Relaxed structures: P63/mmc Ti(10-10) on R-3c CaCO3(10-14)

6 cells of Ti(10-10) on 2 of CaCO3(10-14), with [1-21-1] along [3-2-1-1]; the film is strained by +3.6% and −4.7% in the plane and +1.0% along its normal. The learned potential PET-MAD placed the film on the substrate, for up to three pairs of terminations. DFT then relaxed up to 6 Å on each side of the interface, with the rest of the substrate held and the rest of the film rigid, and the same atoms of each slab alone.

The strained slab of P63/mmc Ti(10-10) alone (Ti60), relaxed in r2SCAN+rVV10:
60
Lattice="5.0064 8.0444 0 -5.0064 8.0444 0 0 0 24" pbc="T T F"
Ti -0.84 4.252 6.524
Ti 1.955 5.399 6.52
Ti 4.166 6.931 6.524
Ti -3.051 8.08 6.525
Ti -0.841 9.613 6.519
Ti 1.953 10.762 6.525
Ti -3.224 5.476 7.45
Ti 1.784 8.156 7.45
Ti -3.223 10.841 7.449
Ti -0.676 1.499 7.451
Ti -0.675 6.862 7.451
Ti -0.676 12.22 7.451
Ti 0.553 4.83 8.909
Ti -4.453 7.511 8.909
Ti 0.554 10.191 8.909
Ti -1.949 3.489 8.961
Ti 3.057 6.169 8.96
Ti -1.949 8.853 8.96
Ti -1.95 6.171 9.904
Ti 3.057 8.851 9.904
Ti -1.95 11.533 9.905
Ti 0.554 2.147 9.961
Ti 0.554 7.51 9.961
Ti 0.553 12.872 9.96
Ti -0.695 4.157 11.536
Ti 1.808 5.498 11.536
Ti -3.199 8.18 11.536
Ti -0.695 9.52 11.536
Ti 1.808 10.861 11.536
Ti -0.695 14.883 11.536
Ti -0.694 1.474 12.467
Ti -3.197 5.496 12.467
Ti -0.694 6.837 12.467
Ti 1.809 8.178 12.467
Ti -3.197 10.859 12.467
Ti -0.694 12.2 12.467
Ti -1.951 3.491 14.087
Ti 0.552 4.832 14.087
Ti 3.055 6.173 14.087
Ti -4.454 7.513 14.087
Ti -1.951 8.854 14.087
Ti 0.552 10.195 14.087
Ti 0.554 2.147 15.019
Ti -1.95 6.169 15.019
Ti 0.554 7.51 15.019
Ti 3.057 8.851 15.019
Ti -1.949 11.532 15.019
Ti 0.554 12.873 15.019
Ti -0.705 4.149 16.534
Ti 1.799 5.49 16.534
Ti -3.208 8.171 16.534
Ti -0.705 9.512 16.534
Ti 1.799 10.853 16.534
Ti -0.705 14.875 16.534
Ti -0.702 1.47 17.42
Ti -3.206 5.492 17.42
Ti -0.703 6.832 17.42
Ti 1.801 8.173 17.42
Ti -3.206 10.855 17.42
Ti -0.703 12.195 17.42
